Relaxed structures: Pm-3m BaNbO3(100) on Fm-3m Cu(100)

2 cells of BaNbO3(100) on 5 of Cu(100), with [01-1] along [01-3]; the film is strained by −2.4% and −2.4% in the plane and +1.7% along its normal. The learned potential PET-MAD placed the film on the substrate, for up to three pairs of terminations. DFT then relaxed up to 6 Å on each side of the interface, with the rest of the substrate held and the rest of the film rigid, and the same atoms of each slab alone.

The interface (6 Ba, 35 Cu, 6 Nb and 18 O atoms), relaxed in r2SCAN+rVV10:
65
Lattice="2.5239 5.0479 0 -5.0479 2.5239 0 0 0 38.4" pbc="T T F"
Cu -2.524 2.523 7.655
Cu 0 2.523 7.655
Cu -2.524 5.047 7.655
Cu 0 5.047 7.655
Cu -2.524 7.57 7.655
Cu -1.263 1.261 9.373
Cu -3.787 3.784 9.373
Cu -1.263 3.784 9.373
Cu 1.261 3.784 9.373
Cu -1.263 6.308 9.373
Cu 0.001 0.001 11.151
Cu -2.523 2.525 11.151
Cu 0.001 2.525 11.151
Cu -2.523 5.049 11.151
Cu 0.001 5.049 11.151
Cu -1.262 1.262 12.905
Cu -3.786 3.786 12.905
Cu -1.262 3.786 12.905
Cu 1.262 3.786 12.905
Cu -1.262 6.31 12.905
Cu 0 0 14.72
Cu -2.527 2.547 14.675
Cu -0.023 2.521 14.675
Cu 0.003 5.025 14.675
Cu -2.501 5.051 14.675
Cu -1.322 1.312 16.436
Cu 1.212 3.725 16.436
Cu -3.736 3.845 16.436
Cu -1.202 6.26 16.436
Cu -1.262 3.786 16.58
Cu -0.001 0 17.879
Cu -0.071 2.398 18.295
Cu -2.65 2.595 18.297
Cu 0.125 4.976 18.294
Cu -2.453 5.173 18.296
Nb -1.26 3.784 20.413
Nb -2.522 7.57 20.373
O -0.41 1.961 20.472
O -3.082 2.931 20.47
O 0.562 4.635 20.473
O -2.112 5.605 20.471
O -1.261 3.783 22.514
Ba -3.784 5.045 22.465
Ba 0.002 6.307 22.465
O -2.522 7.569 22.529
O -0.639 1.887 24.596
O -3.156 3.161 24.596
Nb -1.26 3.783 24.578
O 0.636 4.405 24.596
O -1.882 5.679 24.596
Nb -2.522 7.569 24.571
Ba -3.784 5.043 26.638
Ba 0.002 6.305 26.638
O -1.26 3.784 26.662
O -2.522 7.57 26.662
Nb -5.045 2.522 28.743
Nb -1.259 3.784 28.743
O -0.628 1.891 28.75
O -3.152 3.154 28.751
O 0.634 4.416 28.751
O -1.89 5.677 28.75
Ba -2.517 1.263 30.762
O -1.26 3.781 30.797
Ba -3.779 5.048 30.762
O -2.522 7.567 30.797

The strained slab of Pm-3m BaNbO3(100) alone (6 Ba, 6 Nb and 18 O atoms), relaxed in r2SCAN+rVV10:
30
Lattice="2.5239 5.0479 0 -5.0479 2.5239 0 0 0 24" pbc="T T F"
O -0.629 1.89 6.827
O -3.153 3.151 6.827
O 0.633 4.413 6.827
O -1.891 5.676 6.827
Nb -1.26 3.783 6.903
Nb -2.522 7.568 6.903
Ba -3.784 5.044 8.814
Ba 0.001 6.306 8.814
O -1.26 3.782 8.874
O -2.523 7.567 8.874
O -0.629 1.889 10.959
O -3.154 3.15 10.959
Nb -1.261 3.781 10.963
O 0.632 4.412 10.959
O -1.891 5.675 10.959
Nb -2.523 7.567 10.963
O -1.26 3.782 13.041
Ba -3.785 5.041 13.016
Ba 0.001 6.303 13.016
O -2.522 7.567 13.041
O -0.628 1.889 15.128
O -3.152 3.152 15.129
Nb -1.259 3.782 15.121
O 0.633 4.414 15.129
O -1.891 5.674 15.128
Nb -2.521 7.568 15.121
Ba -2.517 1.26 17.14
Ba -3.779 5.046 17.14
O -1.261 3.779 17.176
O -2.523 7.565 17.176

The interface (6 Ba, 35 Cu, 6 Nb and 18 O atoms), relaxed in r2SCAN+rVV10:
65
Lattice="2.5239 5.0479 0 -5.0479 2.5239 0 0 0 38.4" pbc="T T F"
Cu -2.524 2.523 7.152
Cu 0 2.523 7.152
Cu -2.524 5.047 7.152
Cu 0 5.047 7.152
Cu -2.524 7.57 7.152
Cu -1.263 1.261 8.87
Cu -3.787 3.784 8.87
Cu -1.263 3.784 8.87
Cu 1.261 3.784 8.87
Cu -1.263 6.308 8.87
Cu 0.001 0.001 10.647
Cu -2.523 2.525 10.647
Cu 0.001 2.525 10.647
Cu -2.523 5.049 10.647
Cu 0.001 5.049 10.647
Cu -1.262 1.262 12.401
Cu -3.786 3.786 12.401
Cu -1.262 3.786 12.401
Cu 1.262 3.786 12.401
Cu -1.262 6.31 12.401
Cu -2.522 2.524 14.186
Cu 0 2.526 14.186
Cu -2.524 5.046 14.186
Cu -0.002 5.048 14.186
Cu -2.523 7.571 14.19
Cu -1.268 1.271 15.952
Cu -3.774 3.79 15.951
Cu -1.261 3.788 15.974
Cu 1.253 3.781 15.956
Cu -1.258 6.298 15.956
Cu -0.001 0.002 17.639
Cu -2.535 2.523 17.715
Cu 0.003 2.509 17.708
Cu 0.013 5.049 17.726
Cu -2.523 5.057 17.729
Ba -1.131 3.634 20.636
Ba -2.387 7.419 20.658
O -3.65 4.898 21.089
O 0.135 6.152 21.088
Nb -3.651 4.895 22.978
Nb 0.135 6.156 22.978
O -0.496 1.74 23.069
O -3.021 3.001 23.067
O 0.766 4.263 23.072
O -1.758 5.525 23.071
Ba -1.127 3.632 25.09
O -3.651 4.893 25.115
O 0.135 6.157 25.115
Ba -2.389 7.418 25.09
O -0.497 1.741 27.19
O -3.02 3.001 27.19
O 0.766 4.263 27.19
Nb -3.651 4.894 27.183
O -1.759 5.527 27.19
Nb 0.135 6.156 27.183
Ba -1.13 3.632 29.291
O -3.653 4.894 29.277
O 0.133 6.156 29.277
Ba -2.392 7.418 29.291
Nb -3.654 4.898 31.243
Nb 0.132 6.16 31.243
O -0.499 1.742 31.323
O -3.021 3.005 31.322
O 0.765 4.266 31.322
O -1.761 5.527 31.323

The strained slab of Pm-3m BaNbO3(100) alone (6 Ba, 6 Nb and 18 O atoms), relaxed in r2SCAN+rVV10:
30
Lattice="2.5239 5.0479 0 -5.0479 2.5239 0 0 0 24" pbc="T T F"
Ba -1.123 3.63 6.778
O -3.649 4.89 6.844
O 0.137 6.152 6.844
Ba -2.385 7.416 6.778
O -0.493 1.736 8.864
O -3.017 2.999 8.864
O 0.768 4.26 8.864
Nb -3.648 4.891 8.854
O -1.756 5.523 8.864
Nb 0.138 6.153 8.854
Ba -1.124 3.629 10.971
O -3.648 4.891 10.959
O 0.138 6.154 10.959
Ba -2.386 7.415 10.971
O -0.494 1.739 13.041
O -3.018 2.999 13.04
O 0.768 4.261 13.04
Nb -3.648 4.892 13.033
O -1.756 5.525 13.041
Nb 0.138 6.154 13.033
Ba -1.127 3.63 15.142
O -3.65 4.892 15.127
O 0.136 6.154 15.127
Ba -2.389 7.416 15.142
Nb -3.652 4.895 17.094
Nb 0.134 6.157 17.094
O -0.497 1.739 17.174
O -3.018 3.002 17.173
O 0.768 4.264 17.173
O -1.759 5.525 17.174
